Relaxed structures from a DFT study of interstitial N at the Σ5 (210)[001] symmetric tilt grain boundary in CsCl-type RuAl

They can include metastable forms and reference structures, such as a clean host or a free molecule. Learned potentials proposed many of the starting structures, and made any amorphous part.

A slab (Al102NRu102, net moment 1.7 μB), relaxed in r2SCAN with the first 36 atoms held:
205
Lattice="8.9491 0 0 0 13.3405 0 0 0 34.93" pbc="T T F"
Al 1.495 3.651 14.6
Al 4.478 3.651 14.6
Al 7.461 3.651 14.6
Ru 0.003 8.196 14.879
Ru 2.986 8.196 14.879
Ru 5.969 8.196 14.879
Ru 0.003 1.522 14.97
Ru 2.986 1.522 14.97
Ru 5.969 1.522 14.97
Al 1.495 12.817 15.51
Al 4.478 12.817 15.51
Al 7.461 12.817 15.51
Ru 1.495 6.225 15.707
Ru 4.478 6.225 15.707
Ru 7.461 6.225 15.707
Ru 0.003 10.901 16.637
Ru 2.986 10.901 16.637
Ru 5.969 10.901 16.637
Al 1.495 8.833 16.731
Al 4.478 8.833 16.731
Al 7.461 8.833 16.731
Al 1.495 2.046 16.805
Al 4.478 2.046 16.805
Al 7.461 2.046 16.805
Ru 0.003 4.036 16.999
Ru 2.986 4.036 16.999
Ru 5.969 4.036 16.999
Al 1.495 5.83 18.106
Al 4.478 5.83 18.106
Al 7.461 5.83 18.106
Al 1.495 12.474 18.094
Al 4.478 12.474 18.094
Al 7.461 12.474 18.094
Ru 0.003 7.904 18.471
Ru 2.986 7.904 18.471
Ru 5.969 7.904 18.471
N 1.492 4.598 6.111
Al 1.494 0.688 6.544
Al 4.475 0.69 6.533
Al 7.463 0.69 6.533
Al 4.519 7.367 6.491
Al 7.418 7.369 6.49
Al 1.495 7.52 6.532
Ru 0.067 5.453 6.921
Ru 2.92 5.451 6.921
Ru 5.969 5.457 7.001
Ru 0 12.14 7.025
Ru 2.988 12.14 7.024
Ru 5.969 12.143 7.015
Al 1.494 3.383 7.731
Al 4.493 3.52 7.736
Al 7.445 3.519 7.736
Al 1.495 10.211 7.724
Al 4.482 10.208 7.718
Al 7.455 10.207 7.717
Ru 3.001 1.524 8.341
Ru 8.937 1.523 8.341
Ru 5.969 1.555 8.328
Ru 3.004 8.207 8.271
Ru 5.969 8.237 8.29
Ru 8.934 8.208 8.269
Al 1.494 6.205 9.01
Al 4.521 6.188 9.023
Al 7.417 6.189 9.023
Al 1.495 12.836 9.033
Al 4.488 12.839 9.029
Al 7.45 12.839 9.029
Ru 0.007 4.207 9.638
Ru 2.982 4.207 9.638
Ru 5.969 4.182 9.703
Ru 0 10.857 9.686
Ru 2.989 10.857 9.686
Ru 5.97 10.86 9.691
Al 1.494 8.87 10.331
Al 4.478 8.875 10.34
Al 7.461 8.875 10.34
Al 1.495 2.235 10.41
Al 4.471 2.241 10.416
Al 7.467 2.24 10.415
Ru 0.003 0.222 11.006
Ru 2.987 0.222 11.005
Ru 5.969 0.231 11
Ru 0.002 6.855 10.974
Ru 2.988 6.855 10.974
Ru 5.969 6.861 10.997
Al 1.495 4.867 11.629
Al 4.469 4.867 11.643
Al 7.47 4.867 11.643
Al 1.495 11.549 11.645
Al 4.479 11.55 11.648
Al 7.46 11.55 11.648
Ru 0.006 9.561 12.343
Ru 2.983 9.561 12.343
Ru 5.969 9.559 12.348
Ru 0.006 2.958 12.456
Ru 2.984 2.958 12.456
Ru 5.97 2.962 12.469
Al 1.495 7.55 12.89
Al 4.471 7.554 12.899
Al 7.468 7.554 12.899
Al 1.495 0.891 12.958
Al 4.477 0.892 12.958
Al 7.462 0.892 12.958
Ru 0.003 12.205 13.648
Ru 2.987 12.205 13.648
Ru 5.969 12.207 13.647
Ru 0.005 5.587 13.729
Ru 2.985 5.587 13.729
Ru 5.97 5.59 13.728
Al 1.495 10.283 14.367
Al 4.477 10.283 14.366
Al 7.461 10.283 14.366
Ru 0.003 1.186 18.533
Ru 2.986 1.186 18.533
Ru 5.969 1.187 18.533
Al 1.495 3.24 19.198
Al 4.478 3.239 19.198
Al 7.461 3.239 19.198
Al 1.495 9.862 19.256
Al 4.478 9.863 19.254
Al 7.46 9.863 19.254
Ru 0.004 5.19 19.944
Ru 2.987 5.19 19.944
Ru 5.97 5.19 19.943
Ru 0.004 11.813 19.919
Ru 2.987 11.813 19.919
Ru 5.97 11.814 19.918
Al 1.495 0.504 20.577
Al 4.478 0.504 20.577
Al 7.461 0.504 20.577
Al 1.495 7.21 20.563
Al 4.478 7.21 20.562
Al 7.461 7.21 20.562
Ru 0.004 2.505 21.189
Ru 2.986 2.505 21.189
Ru 5.97 2.506 21.188
Ru 0.002 9.168 21.229
Ru 2.989 9.168 21.229
Ru 5.97 9.168 21.23
Al 1.495 4.488 21.914
Al 4.479 4.487 21.914
Al 7.46 4.487 21.914
Al 1.495 11.144 21.946
Al 4.479 11.144 21.946
Al 7.461 11.144 21.946
Ru 0.002 6.516 22.576
Ru 2.988 6.516 22.575
Ru 5.97 6.516 22.574
Ru 0.004 13.147 22.566
Ru 2.986 13.147 22.566
Ru 5.97 13.147 22.566
Al 1.495 1.826 23.182
Al 4.48 1.826 23.181
Al 7.459 1.826 23.182
Al 1.496 8.498 23.22
Al 4.483 8.495 23.232
Al 7.457 8.495 23.232
Ru 0.001 3.82 23.885
Ru 2.988 3.82 23.885
Ru 5.969 3.822 23.887
Ru 0.004 10.452 23.942
Ru 2.987 10.452 23.942
Ru 5.97 10.453 23.944
Al 1.495 5.826 24.502
Al 4.482 5.831 24.51
Al 7.457 5.831 24.51
Al 1.495 12.465 24.57
Al 4.479 12.463 24.568
Al 7.461 12.463 24.569
Ru 0.001 1.12 25.17
Ru 2.991 1.12 25.17
Ru 5.97 1.118 25.172
Ru 0.014 7.796 25.362
Ru 2.977 7.796 25.363
Ru 5.971 7.791 25.381
Al 1.496 3.06 25.828
Al 4.488 3.072 25.835
Al 7.452 3.071 25.834
Al 1.496 9.877 25.922
Al 4.478 9.861 25.924
Al 7.463 9.862 25.924
Ru 0.008 5.102 26.471
Ru 2.983 5.104 26.472
Ru 5.97 5.135 26.498
Ru 0.001 11.91 26.662
Ru 2.992 11.91 26.662
Ru 5.971 11.903 26.664
Al 1.496 0.567 27.178
Al 4.482 0.569 27.185
Al 7.459 0.569 27.184
Ru 1.493 7.078 27.325
Ru 4.421 7.084 27.335
Ru 7.522 7.084 27.334
Ru 0.005 2.545 27.848
Ru 2.987 2.545 27.848
Ru 5.971 2.547 27.858
Ru 0.022 9.133 27.89
Ru 2.971 9.132 27.89
Ru 5.971 9.09 27.879
Al 1.496 4.474 28.375
Al 4.473 4.477 28.381
Al 7.468 4.477 28.381
Al 4.485 11.037 28.426
Al 7.456 11.037 28.426
Al 1.496 11.071 28.432

A slab (Al102NRu102, net moment 1.4 μB), relaxed in r2SCAN with the first 36 atoms held:
205
Lattice="8.9491 0 0 0 13.3405 0 0 0 34.93" pbc="T T F"
Al 1.495 3.651 14.6
Al 4.478 3.651 14.6
Al 7.461 3.651 14.6
Ru 0.003 8.196 14.879
Ru 2.986 8.196 14.879
Ru 5.969 8.196 14.879
Ru 0.003 1.522 14.97
Ru 2.986 1.522 14.97
Ru 5.969 1.522 14.97
Al 1.495 12.817 15.51
Al 4.478 12.817 15.51
Al 7.461 12.817 15.51
Ru 1.495 6.225 15.707
Ru 4.478 6.225 15.707
Ru 7.461 6.225 15.707
Ru 0.003 10.901 16.637
Ru 2.986 10.901 16.637
Ru 5.969 10.901 16.637
Al 1.495 8.833 16.731
Al 4.478 8.833 16.731
Al 7.461 8.833 16.731
Al 1.495 2.046 16.805
Al 4.478 2.046 16.805
Al 7.461 2.046 16.805
Ru 0.003 4.036 16.999
Ru 2.986 4.036 16.999
Ru 5.969 4.036 16.999
Al 1.495 5.83 18.106
Al 4.478 5.83 18.106
Al 7.461 5.83 18.106
Al 1.495 12.474 18.094
Al 4.478 12.474 18.094
Al 7.461 12.474 18.094
Ru 0.003 7.904 18.471
Ru 2.986 7.904 18.471
Ru 5.969 7.904 18.471
Al 1.495 0.7 6.54
Al 4.478 0.7 6.54
Al 7.461 0.7 6.54
Al 1.495 7.336 6.5
Al 4.478 7.336 6.5
Al 7.461 7.336 6.5
Ru 0.003 5.449 7.019
Ru 2.986 5.449 7.019
Ru 5.969 5.449 7.019
Ru 0.003 12.149 7.021
Ru 2.986 12.149 7.021
Ru 5.969 12.149 7.021
Al 1.495 3.527 7.737
Al 4.478 3.527 7.737
Al 7.461 3.527 7.737
Al 1.495 10.203 7.706
Al 4.478 10.203 7.706
Al 7.461 10.203 7.706
Ru 0.003 1.567 8.327
Ru 2.986 1.567 8.327
Ru 5.969 1.567 8.327
Ru 0.003 8.225 8.271
Ru 2.986 8.225 8.271
Ru 5.969 8.225 8.271
Al 1.495 6.178 9.001
Al 4.478 6.178 9.001
Al 7.461 6.178 9.001
Al 1.495 12.86 9.025
Al 4.478 12.86 9.025
Al 7.461 12.86 9.025
Ru 0.003 4.186 9.704
Ru 2.986 4.186 9.704
Ru 5.969 4.186 9.704
Ru 0.003 10.868 9.674
Ru 2.986 10.868 9.674
Ru 5.969 10.868 9.674
Al 1.495 8.878 10.321
Al 4.478 8.878 10.321
Al 7.461 8.878 10.321
Al 1.495 2.233 10.421
Al 4.478 2.233 10.421
Al 7.461 2.233 10.421
Ru 0.004 0.225 11
Ru 2.986 0.225 11
Ru 5.97 0.225 11
Ru 0.004 6.863 10.974
Ru 2.987 6.863 10.974
Ru 5.97 6.863 10.974
Al 1.495 4.878 11.65
Al 4.478 4.878 11.65
Al 7.461 4.878 11.65
Al 1.495 11.549 11.64
Al 4.478 11.549 11.64
Al 7.461 11.549 11.64
Ru 0.004 9.561 12.335
Ru 2.986 9.561 12.335
Ru 5.97 9.561 12.335
Ru 0.004 2.963 12.469
Ru 2.987 2.963 12.469
Ru 5.97 2.963 12.469
Al 1.495 7.555 12.891
Al 4.478 7.555 12.891
Al 7.461 7.555 12.891
Al 1.495 0.892 12.957
Al 4.478 0.892 12.957
Al 7.461 0.892 12.957
Ru 0.003 12.207 13.645
Ru 2.986 12.207 13.645
Ru 5.969 12.207 13.645
Ru 0.004 5.592 13.73
Ru 2.987 5.592 13.73
Ru 5.97 5.592 13.73
Al 1.495 10.282 14.36
Al 4.478 10.282 14.36
Al 7.461 10.282 14.36
Ru 0.003 1.188 18.541
Ru 2.986 1.187 18.541
Ru 5.969 1.188 18.541
Al 1.495 3.237 19.202
Al 4.477 3.237 19.202
Al 7.461 3.236 19.204
Al 1.504 9.877 19.231
Al 4.469 9.878 19.23
Al 7.46 9.873 19.237
Ru 0.005 5.185 19.943
Ru 2.986 5.187 19.941
Ru 5.968 5.184 19.942
Ru 0.005 11.818 19.918
Ru 2.987 11.823 19.926
Ru 5.968 11.818 19.918
Al 7.461 7.199 20.533
Al 1.489 0.494 20.602
Al 4.484 0.493 20.602
Al 7.461 0.493 20.601
Al 1.502 7.208 20.554
Al 4.471 7.208 20.553
Ru 0.003 2.492 21.199
Ru 2.986 2.493 21.196
Ru 5.969 2.492 21.198
Ru 0.021 9.18 21.198
Ru 2.989 9.179 21.216
Ru 5.95 9.18 21.199
Al 1.505 4.47 21.909
Al 4.469 4.469 21.908
Al 7.459 4.477 21.91
Al 7.461 11.147 21.917
Al 4.473 11.15 21.955
Al 1.501 11.15 21.953
Ru 0.025 6.494 22.562
Ru 2.988 6.513 22.572
Ru 5.945 6.494 22.561
Ru 0.001 13.123 22.611
Ru 2.986 13.15 22.598
Ru 5.973 13.122 22.61
Al 7.457 8.389 22.977
Al 1.492 1.825 23.198
Al 4.483 1.824 23.198
Al 7.458 1.824 23.201
Al 1.517 8.501 23.194
Al 4.46 8.499 23.207
Ru 0.004 3.826 23.886
Ru 2.989 3.83 23.893
Ru 5.964 3.829 23.888
Ru 0 10.467 23.973
Ru 2.986 10.474 23.971
Ru 5.976 10.465 23.975
Al 1.501 5.841 24.508
Al 4.476 5.85 24.518
Al 7.455 5.824 24.488
Al 1.496 12.492 24.628
Al 4.478 12.488 24.625
Al 7.461 12.52 24.646
N 7.463 9.136 24.657
Ru 0.005 1.159 25.209
Ru 2.99 1.154 25.198
Ru 5.965 1.156 25.212
Ru 0.038 7.832 25.369
Ru 2.974 7.827 25.384
Ru 5.944 7.83 25.397
Al 1.498 3.109 25.844
Al 7.45 3.117 25.847
Al 4.486 3.121 25.852
Al 1.518 9.936 26.005
Al 4.452 9.92 26.004
Al 7.468 10.046 26.241
Ru 0.005 5.16 26.465
Ru 2.98 5.159 26.487
Ru 5.972 5.194 26.492
Ru 2.992 11.966 26.725
Ru 0.01 11.978 26.757
Ru 5.963 11.969 26.757
Al 1.508 0.641 27.224
Al 4.47 0.642 27.231
Al 7.458 0.637 27.231
Ru 1.474 7.137 27.341
Ru 4.424 7.138 27.353
Ru 7.527 7.137 27.389
Ru 0.002 2.624 27.868
Ru 2.986 2.626 27.875
Ru 5.971 2.624 27.881
Ru 5.961 9.142 27.975
Ru 0.036 9.19 28.002
Ru 2.972 9.169 27.954
Al 1.485 4.557 28.39
Al 4.482 4.562 28.396
Al 7.466 4.569 28.391
Al 1.518 11.125 28.517
Al 4.468 11.087 28.507
Al 7.457 11.128 28.586

A slab (Al102NRu102, net moment 2.8 μB), relaxed in r2SCAN with the first 36 atoms held:
205
Lattice="8.9491 0 0 0 13.3405 0 0 0 34.93" pbc="T T F"
Al 1.495 3.651 14.6
Al 4.478 3.651 14.6
Al 7.461 3.651 14.6
Ru 0.003 8.196 14.879
Ru 2.986 8.196 14.879
Ru 5.969 8.196 14.879
Ru 0.003 1.522 14.97
Ru 2.986 1.522 14.97
Ru 5.969 1.522 14.97
Al 1.495 12.817 15.51
Al 4.478 12.817 15.51
Al 7.461 12.817 15.51
Ru 1.495 6.225 15.707
Ru 4.478 6.225 15.707
Ru 7.461 6.225 15.707
Ru 0.003 10.901 16.637
Ru 2.986 10.901 16.637
Ru 5.969 10.901 16.637
Al 1.495 8.833 16.731
Al 4.478 8.833 16.731
Al 7.461 8.833 16.731
Al 1.495 2.046 16.805
Al 4.478 2.046 16.805
Al 7.461 2.046 16.805
Ru 0.003 4.036 16.999
Ru 2.986 4.036 16.999
Ru 5.969 4.036 16.999
Al 1.495 5.83 18.106
Al 4.478 5.83 18.106
Al 7.461 5.83 18.106
Al 1.495 12.474 18.094
Al 4.478 12.474 18.094
Al 7.461 12.474 18.094
Ru 0.003 7.904 18.471
Ru 2.986 7.904 18.471
Ru 5.969 7.904 18.471
Al 1.495 0.699 6.54
Al 4.478 0.7 6.54
Al 7.461 0.699 6.54
Al 1.495 7.336 6.501
Al 4.478 7.336 6.501
Al 7.461 7.336 6.501
Ru 0.003 5.449 7.019
Ru 2.986 5.449 7.019
Ru 5.969 5.449 7.019
Ru 0.003 12.149 7.021
Ru 2.986 12.149 7.021
Ru 5.969 12.149 7.021
Al 1.495 3.527 7.737
Al 4.478 3.527 7.737
Al 7.461 3.527 7.737
Al 1.495 10.204 7.706
Al 4.478 10.204 7.707
Al 7.461 10.204 7.706
Ru 0.003 1.567 8.327
Ru 2.986 1.567 8.327
Ru 5.969 1.567 8.327
Ru 0.003 8.225 8.272
Ru 2.986 8.225 8.272
Ru 5.969 8.225 8.272
Al 1.495 6.178 9.002
Al 4.478 6.178 9.001
Al 7.461 6.178 9.002
Al 1.495 12.86 9.025
Al 4.478 12.86 9.025
Al 7.461 12.86 9.025
Ru 0.003 4.186 9.703
Ru 2.986 4.186 9.703
Ru 5.969 4.186 9.703
Ru 0.003 10.868 9.674
Ru 2.986 10.868 9.675
Ru 5.969 10.868 9.675
Al 1.495 8.878 10.322
Al 4.478 8.878 10.322
Al 7.461 8.878 10.322
Al 1.495 2.233 10.421
Al 4.478 2.233 10.421
Al 7.461 2.233 10.421
Ru 0.004 0.225 11
Ru 2.986 0.225 11
Ru 5.97 0.225 11
Ru 0.004 6.863 10.974
Ru 2.987 6.862 10.974
Ru 5.97 6.863 10.974
Al 1.495 4.878 11.65
Al 4.478 4.878 11.65
Al 7.461 4.878 11.65
Al 1.495 11.549 11.64
Al 4.478 11.549 11.64
Al 7.461 11.549 11.64
Ru 0.004 9.561 12.336
Ru 2.987 9.561 12.336
Ru 5.97 9.561 12.336
Ru 0.004 2.963 12.469
Ru 2.987 2.964 12.469
Ru 5.97 2.964 12.469
Al 1.495 7.555 12.891
Al 4.478 7.555 12.891
Al 7.461 7.555 12.891
Al 1.495 0.892 12.957
Al 4.478 0.892 12.957
Al 7.461 0.892 12.957
Ru 0.003 12.207 13.645
Ru 2.986 12.207 13.644
Ru 5.969 12.207 13.644
Ru 0.004 5.592 13.729
Ru 2.987 5.592 13.729
Ru 5.97 5.592 13.729
Al 1.495 10.282 14.361
Al 4.478 10.282 14.361
Al 7.461 10.282 14.361
Ru 0.003 1.185 18.53
Ru 2.987 1.188 18.533
Ru 5.969 1.188 18.533
Al 1.495 3.24 19.195
Al 4.478 3.24 19.197
Al 7.461 3.24 19.195
Al 1.497 9.861 19.256
Al 4.478 9.864 19.251
Al 7.459 9.861 19.256
Ru 0.004 5.188 19.946
Ru 2.986 5.189 19.944
Ru 5.97 5.189 19.944
Ru 0.003 11.812 19.916
Ru 2.986 11.813 19.917
Ru 5.97 11.813 19.917
Al 1.496 0.504 20.575
Al 4.478 0.505 20.576
Al 7.46 0.504 20.575
Al 1.497 7.208 20.565
Al 4.478 7.208 20.562
Al 7.459 7.208 20.565
Ru 0.003 2.507 21.183
Ru 2.986 2.509 21.189
Ru 5.97 2.509 21.188
Ru 0.004 9.167 21.228
Ru 2.992 9.167 21.23
Ru 5.965 9.167 21.23
Al 1.497 4.49 21.921
Al 4.478 4.487 21.92
Al 7.458 4.49 21.921
Al 1.495 11.144 21.942
Al 4.478 11.145 21.94
Al 7.461 11.144 21.942
Ru 0.003 6.521 22.574
Ru 2.994 6.516 22.578
Ru 5.962 6.516 22.578
Ru 0.004 13.149 22.563
Ru 2.986 13.148 22.562
Ru 5.97 13.148 22.562
Al 1.504 1.828 23.177
Al 4.478 1.832 23.181
Al 7.451 1.827 23.177
Al 1.506 8.497 23.223
Al 7.451 8.497 23.223
Al 4.478 8.489 23.255
Ru 0.003 3.808 23.887
Ru 2.994 3.825 23.901
Ru 5.962 3.825 23.901
Ru 0.004 10.451 23.936
Ru 2.989 10.456 23.935
Ru 5.968 10.456 23.935
Al 1.513 5.837 24.501
Al 4.478 5.833 24.548
Al 7.443 5.837 24.501
Al 1.498 12.467 24.566
Al 4.479 12.465 24.559
Al 7.459 12.467 24.565
Ru 0.004 1.124 25.154
Ru 3.001 1.123 25.17
Ru 5.957 1.124 25.171
Ru 0.004 7.82 25.356
Ru 2.963 7.79 25.383
Ru 5.994 7.79 25.383
Al 1.52 3.058 25.832
Al 7.437 3.058 25.833
Al 4.479 3.102 25.872
Al 4.479 9.83 25.917
Al 1.511 9.874 25.907
Al 7.446 9.874 25.908
Ru 0.004 5.066 26.381
Ru 2.947 5.142 26.548
Ru 6.009 5.142 26.548
Ru 0.005 11.902 26.65
Ru 3.008 11.895 26.652
Ru 5.95 11.894 26.652
Al 1.517 0.532 27.153
Al 7.44 0.533 27.155
Al 4.479 0.584 27.196
Ru 4.479 7.07 27.324
Ru 1.301 7.092 27.413
Ru 7.655 7.093 27.412
Ru 0.005 2.46 27.805
Ru 2.959 2.536 27.88
Ru 5.997 2.535 27.88
Ru 2.947 9.066 27.876
Ru 6.01 9.066 27.876
Ru 0.005 9.232 27.906
Al 1.408 4.432 28.422
Al 4.479 4.444 28.386
Al 7.549 4.432 28.421
N 0.004 5.817 28.432
Al 4.479 10.989 28.411
Al 1.536 11.086 28.425
Al 7.422 11.086 28.425

A slab (Al102NRu102, net moment 1 μB), relaxed in r2SCAN with the first 36 atoms held:
205
Lattice="8.9491 0 0 0 13.3405 0 0 0 34.93" pbc="T T F"
Al 1.495 3.651 14.6
Al 4.478 3.651 14.6
Al 7.461 3.651 14.6
Ru 0.003 8.196 14.879
Ru 2.986 8.196 14.879
Ru 5.969 8.196 14.879
Ru 0.003 1.522 14.97
Ru 2.986 1.522 14.97
Ru 5.969 1.522 14.97
Al 1.495 12.817 15.51
Al 4.478 12.817 15.51
Al 7.461 12.817 15.51
Ru 1.495 6.225 15.707
Ru 4.478 6.225 15.707
Ru 7.461 6.225 15.707
Ru 0.003 10.901 16.637
Ru 2.986 10.901 16.637
Ru 5.969 10.901 16.637
Al 1.495 8.833 16.731
Al 4.478 8.833 16.731
Al 7.461 8.833 16.731
Al 1.495 2.046 16.805
Al 4.478 2.046 16.805
Al 7.461 2.046 16.805
Ru 0.003 4.036 16.999
Ru 2.986 4.036 16.999
Ru 5.969 4.036 16.999
Al 1.495 5.83 18.106
Al 4.478 5.83 18.106
Al 7.461 5.83 18.106
Al 1.495 12.474 18.094
Al 4.478 12.474 18.094
Al 7.461 12.474 18.094
Ru 0.003 7.904 18.471
Ru 2.986 7.904 18.471
Ru 5.969 7.904 18.471
Al 1.495 0.699 6.539
Al 4.478 0.699 6.539
Al 7.461 0.699 6.539
Al 1.495 7.336 6.501
Al 4.478 7.336 6.501
Al 7.461 7.336 6.501
Ru 0.003 5.449 7.019
Ru 2.986 5.449 7.019
Ru 5.969 5.449 7.019
Ru 0.003 12.149 7.021
Ru 2.986 12.149 7.021
Ru 5.969 12.149 7.021
Al 1.495 3.527 7.737
Al 4.478 3.527 7.737
Al 7.461 3.527 7.737
Al 1.495 10.203 7.706
Al 4.478 10.203 7.706
Al 7.461 10.203 7.706
Ru 0.003 1.567 8.327
Ru 2.986 1.567 8.327
Ru 5.969 1.567 8.327
Ru 0.003 8.225 8.272
Ru 2.986 8.225 8.272
Ru 5.969 8.225 8.272
Al 1.495 6.177 9.001
Al 4.478 6.177 9.001
Al 7.461 6.177 9.001
Al 1.495 12.86 9.025
Al 4.478 12.86 9.025
Al 7.461 12.86 9.025
Ru 0.003 4.186 9.704
Ru 2.986 4.186 9.704
Ru 5.969 4.186 9.704
Ru 0.003 10.868 9.674
Ru 2.986 10.868 9.674
Ru 5.969 10.868 9.674
Al 1.495 8.878 10.322
Al 4.478 8.878 10.322
Al 7.461 8.878 10.322
Al 1.495 2.233 10.421
Al 4.478 2.233 10.421
Al 7.461 2.233 10.421
Ru 0.004 0.225 11
Ru 2.986 0.225 11
Ru 5.97 0.225 11
Ru 0.004 6.862 10.974
Ru 2.987 6.862 10.974
Ru 5.97 6.862 10.974
Al 1.495 4.878 11.65
Al 4.478 4.878 11.65
Al 7.461 4.878 11.65
Al 1.495 11.549 11.64
Al 4.478 11.549 11.64
Al 7.461 11.549 11.64
Ru 0.004 9.561 12.336
Ru 2.987 9.561 12.336
Ru 5.97 9.561 12.336
Ru 0.004 2.963 12.468
Ru 2.987 2.963 12.468
Ru 5.97 2.963 12.468
Al 1.495 7.555 12.891
Al 4.478 7.555 12.891
Al 7.461 7.555 12.891
Al 1.495 0.892 12.957
Al 4.478 0.892 12.957
Al 7.461 0.892 12.957
Ru 0.003 12.207 13.644
Ru 2.986 12.207 13.644
Ru 5.969 12.207 13.644
Ru 0.004 5.592 13.73
Ru 2.986 5.592 13.73
Ru 5.97 5.592 13.73
Al 1.495 10.282 14.361
Al 4.478 10.282 14.361
Al 7.461 10.282 14.361
Ru 0.003 1.186 18.532
Ru 2.986 1.187 18.534
Ru 5.969 1.187 18.534
Al 1.494 3.239 19.198
Al 4.478 3.239 19.198
Al 7.462 3.239 19.197
Al 1.496 9.862 19.256
Al 4.478 9.863 19.254
Al 7.459 9.862 19.255
Ru 0.004 5.191 19.943
Ru 2.986 5.189 19.943
Ru 5.97 5.189 19.943
Ru 0.004 11.812 19.919
Ru 2.986 11.814 19.919
Ru 5.97 11.814 19.918
Al 1.494 0.502 20.577
Al 4.478 0.502 20.58
Al 7.462 0.502 20.577
Al 1.496 7.212 20.561
Al 4.478 7.209 20.562
Al 7.46 7.211 20.561
Ru 0.003 2.503 21.189
Ru 2.985 2.504 21.189
Ru 5.971 2.504 21.189
Ru 0.003 9.17 21.229
Ru 2.99 9.168 21.231
Ru 5.967 9.168 21.231
Al 1.494 4.487 21.914
Al 4.478 4.488 21.911
Al 7.461 4.487 21.914
Al 1.492 11.143 21.948
Al 4.478 11.147 21.943
Al 7.464 11.144 21.947
Ru 0.003 6.521 22.575
Ru 2.986 6.515 22.571
Ru 5.97 6.515 22.571
Ru 0.004 13.143 22.568
Ru 2.982 13.147 22.567
Ru 5.973 13.147 22.567
Al 1.491 1.824 23.185
Al 4.479 1.826 23.179
Al 7.464 1.823 23.185
Al 1.499 8.501 23.224
Al 4.479 8.489 23.244
Al 7.456 8.5 23.226
Ru 0.003 3.815 23.883
Ru 2.989 3.82 23.883
Ru 5.967 3.821 23.884
Ru 2.987 10.456 23.939
Ru 5.969 10.456 23.94
Ru 0.004 10.461 23.958
Al 1.495 5.827 24.502
Al 4.479 5.833 24.512
Al 7.46 5.827 24.504
Al 1.491 12.46 24.585
Al 4.479 12.469 24.559
Al 7.465 12.46 24.585
Ru 0.003 1.096 25.182
Ru 2.991 1.123 25.167
Ru 5.967 1.122 25.168
Ru 0.006 7.808 25.357
Ru 2.966 7.785 25.377
Ru 5.989 7.784 25.382
Al 1.497 3.062 25.825
Al 4.481 3.084 25.837
Al 7.457 3.064 25.826
Al 1.529 9.884 25.925
Al 4.478 9.858 25.908
Al 7.43 9.881 25.927
Ru 0.005 5.099 26.462
Ru 2.968 5.119 26.482
Ru 5.988 5.126 26.488
Ru 3 11.923 26.66
Ru 5.96 11.921 26.661
Ru 0.004 11.863 26.752
Al 1.504 0.568 27.175
Al 4.48 0.588 27.184
Al 7.453 0.568 27.176
Ru 4.465 7.042 27.324
Ru 1.393 7.106 27.349
Ru 7.574 7.11 27.352
Ru 0.004 2.547 27.842
Ru 0.01 9.203 27.835
Ru 2.981 2.552 27.852
Ru 5.977 2.553 27.854
Ru 3.016 9.088 27.859
Ru 5.942 9.075 27.859
Al 1.485 4.482 28.377
Al 4.477 4.475 28.379
Al 7.475 4.485 28.378
Al 4.481 11.023 28.426
Al 1.76 11.093 28.549
Al 7.199 11.084 28.547
N 0.005 11.04 28.882
